Relaxed structures: Fd-3m ZnCr2O4(110) on F-43m InP(110)

1 cell of ZnCr2O4(110) on 2 of InP(110), with [1-10] along [001]; the film is strained by +1.0% and −0.2% in the plane and −0.4% along its normal. The learned potential PET-MAD placed the film on the substrate, for up to three pairs of terminations. DFT then relaxed up to 6 Å on each side of the interface, with the rest of the substrate held and the rest of the film rigid, and the same atoms of each slab alone.

The interface (28 Cr, 22 In, 56 O, 22 P and 14 Zn atoms), relaxed in r2SCAN+rVV10:
142
Lattice="0 5.886 0 -8.3241 0 0 0 0 56" pbc="T T F"
P -6.245 4.235 6.626
P -2.083 4.235 6.626
In -4.165 5.468 7.287
In -0.003 5.468 7.287
In -6.24 2.93 8.846
In -2.079 2.93 8.846
P -8.322 1.466 8.946
P -4.16 1.466 8.946
P -6.242 4.383 10.98
P -2.08 4.383 10.98
In -8.322 5.865 11.04
In -4.16 5.865 11.04
P -4.162 1.472 13.086
P 0 1.472 13.086
In -6.243 2.943 13.086
In -2.081 2.943 13.086
In -4.162 0 15.167
In 0 0 15.167
P -6.243 4.415 15.167
P -2.081 4.415 15.167
P -4.162 1.472 17.248
P 0 1.472 17.248
In -6.243 2.943 17.248
In -2.081 2.943 17.248
In -4.162 0 19.329
In 0 0 19.329
P -6.243 4.415 19.329
P -2.081 4.415 19.329
P -4.162 1.472 21.41
P 0 1.472 21.41
In -6.243 2.943 21.41
In -2.081 2.943 21.41
In -0.044 5.863 23.449
In -4.127 0.073 23.543
P -6.218 4.483 23.483
P -2.12 4.392 23.567
P -0.007 1.712 25.36
In -6.141 3.005 25.558
P -4.156 1.472 25.704
In -2.148 3.037 25.822
In -0.129 5.859 27.084
P -6.508 4.39 27.707
P -2.167 4.702 27.809
In -4.406 0.079 27.921
O -5.835 1.559 28.642
O -1.258 2.042 28.697
Cr -7.532 2.261 28.815
Cr -1.709 3.523 29.946
O -3.599 0.556 29.965
Cr -1.626 0.671 30.037
O -7.957 0.774 30.102
O -3.626 3.663 30.124
Zn -6.849 5.066 30.074
Zn -4.732 2.155 30.161
O -8.029 3.482 30.179
O -1.748 5.032 31.287
O -1.585 2.082 31.37
Cr -3.727 5.073 31.422
Cr -7.937 2.126 31.58
O -5.723 5.103 31.626
O -5.953 2.173 31.684
O -3.841 0.553 32.946
Zn -0.67 5.092 32.943
Cr -5.825 0.691 32.981
O -7.831 0.791 33.009
Zn -2.742 2.166 32.975
O -7.836 3.502 32.991
Cr -5.832 3.643 32.988
O -3.844 3.781 32.975
O -5.932 2.156 34.312
O -5.738 5.121 34.312
Cr -7.916 2.167 34.438
Cr -3.754 5.11 34.439
O -1.577 2.178 34.565
O -1.769 5.1 34.564
O -3.655 0.582 35.907
Cr -1.673 0.696 35.908
O -8.015 0.811 35.907
Zn -4.788 2.181 35.908
O -8.018 3.483 35.908
Cr -1.673 3.64 35.908
O -3.651 3.794 35.908
Zn -6.882 5.096 35.908
O -1.576 2.178 37.251
O -1.77 5.099 37.252
Cr -7.916 2.167 37.379
Cr -3.754 5.11 37.377
O -5.931 2.157 37.504
O -5.739 5.121 37.504
O -3.856 0.54 38.847
Cr -5.835 0.697 38.847
O -7.814 0.851 38.847
Zn -2.72 2.153 38.847
O -7.817 3.525 38.846
Cr -5.835 3.639 38.847
O -3.853 3.754 38.846
Zn -0.626 5.124 38.847
O -5.932 2.156 40.191
O -5.738 5.121 40.19
Cr -7.916 2.167 40.316
Cr -3.754 5.11 40.318
O -1.577 2.178 40.443
O -1.769 5.1 40.443
O -3.655 0.582 41.785
Cr -1.673 0.696 41.786
O -8.015 0.811 41.785
Zn -4.788 2.181 41.786
O -8.018 3.483 41.786
Cr -1.673 3.64 41.786
O -3.651 3.794 41.786
Zn -6.882 5.096 41.786
O -1.576 2.178 43.129
O -1.77 5.099 43.13
Cr -7.916 2.167 43.257
Cr -3.754 5.11 43.255
O -5.931 2.157 43.382
O -5.739 5.121 43.382
O -3.851 0.532 44.736
Cr -5.798 0.71 44.718
O -7.815 0.803 44.701
Zn -2.808 2.167 44.663
O -7.809 3.536 44.698
Cr -5.798 3.624 44.713
O -3.856 3.798 44.731
Zn -0.678 5.112 44.738
Cr -7.91 2.169 46.101
O -5.965 2.167 46.068
O -5.736 5.109 46.056
O -1.547 2.17 46.183
Cr -3.812 5.11 46.374
O -1.752 5.108 46.447
Zn -7.092 5.113 47.323
O -3.625 0.653 47.63
O -8.111 0.776 47.582
Cr -1.796 0.829 47.551
Cr -1.796 3.507 47.554
O -8.107 3.562 47.584
O -3.626 3.683 47.63
Zn -4.852 2.168 47.943
Cr -7.855 2.167 48.914
O -1.422 2.169 48.956
O -6.165 2.158 49.334

The strained slab of Fd-3m ZnCr2O4(110) alone (28 Cr, 56 O and 14 Zn atoms), relaxed in r2SCAN+rVV10:
98
Lattice="0 5.886 0 -8.3241 0 0 0 0 34.56" pbc="T T F"
O -6.097 2.302 6.883
Cr -7.797 2.302 7.161
O -1.55 2.301 7.239
Zn -4.778 2.301 8.268
O -3.626 0.764 8.541
O -8.043 0.943 8.49
O -8.044 3.661 8.49
O -3.625 3.836 8.541
Cr -1.781 0.934 8.551
Cr -1.781 3.667 8.55
Zn -7.071 5.245 8.798
O -1.756 5.244 9.776
O -1.55 2.301 9.884
Cr -3.744 5.243 9.858
Cr -7.887 2.302 9.98
O -5.922 2.303 10.071
O -5.727 5.241 10.082
O -3.839 0.687 11.411
Cr -5.809 0.839 11.407
O -7.817 0.951 11.401
Zn -2.776 2.3 11.449
O -7.816 3.65 11.406
Cr -5.809 3.762 11.412
O -3.841 3.913 11.416
Zn -0.662 5.244 11.406
O -5.925 2.29 12.745
O -5.732 5.254 12.745
Cr -7.909 2.3 12.871
Cr -3.748 5.243 12.872
O -1.57 2.311 12.998
O -1.763 5.233 12.997
O -3.648 0.715 14.34
Cr -1.666 0.829 14.341
O -8.008 0.944 14.34
Zn -4.782 2.314 14.341
O -8.011 3.616 14.341
Cr -1.666 3.773 14.341
O -3.645 3.927 14.341
Zn -6.875 5.23 14.341
O -1.57 2.311 15.684
O -1.763 5.233 15.685
Cr -7.91 2.3 15.811
Cr -3.747 5.243 15.81
O -5.925 2.29 15.937
O -5.732 5.254 15.937
O -3.849 0.673 17.28
Cr -5.828 0.83 17.28
O -7.807 0.984 17.28
Zn -2.713 2.287 17.28
O -7.81 3.658 17.279
Cr -5.828 3.772 17.28
O -3.846 3.887 17.279
Zn -0.62 5.257 17.28
O -5.925 2.29 18.624
O -5.732 5.254 18.623
Cr -7.909 2.3 18.749
Cr -3.748 5.243 18.751
O -1.57 2.311 18.876
O -1.763 5.233 18.876
O -3.648 0.715 20.218
Cr -1.666 0.829 20.219
O -8.008 0.944 20.218
Zn -4.782 2.314 20.219
O -8.011 3.616 20.219
Cr -1.666 3.773 20.22
O -3.645 3.927 20.219
Zn -6.875 5.23 20.219
O -1.57 2.311 21.562
O -1.763 5.233 21.563
Cr -7.91 2.3 21.69
Cr -3.747 5.243 21.688
O -5.925 2.29 21.815
O -5.732 5.254 21.815
O -7.808 0.936 23.134
Zn -2.802 2.3 23.096
O -7.802 3.669 23.131
Cr -5.791 3.758 23.146
O -3.844 0.665 23.169
Cr -5.791 0.844 23.151
O -3.85 3.931 23.164
Zn -0.671 5.245 23.171
Cr -7.904 2.303 24.534
O -5.958 2.301 24.501
O -5.729 5.242 24.489
O -1.541 2.303 24.616
Cr -3.805 5.244 24.807
O -1.745 5.242 24.88
Zn -7.085 5.247 25.756
O -8.105 0.909 26.015
Cr -1.79 0.962 25.984
Cr -1.79 3.64 25.987
O -8.1 3.695 26.017
O -3.618 0.786 26.063
O -3.619 3.816 26.063
Zn -4.845 2.302 26.376
Cr -7.849 2.3 27.347
O -1.415 2.302 27.389
O -6.158 2.291 27.767
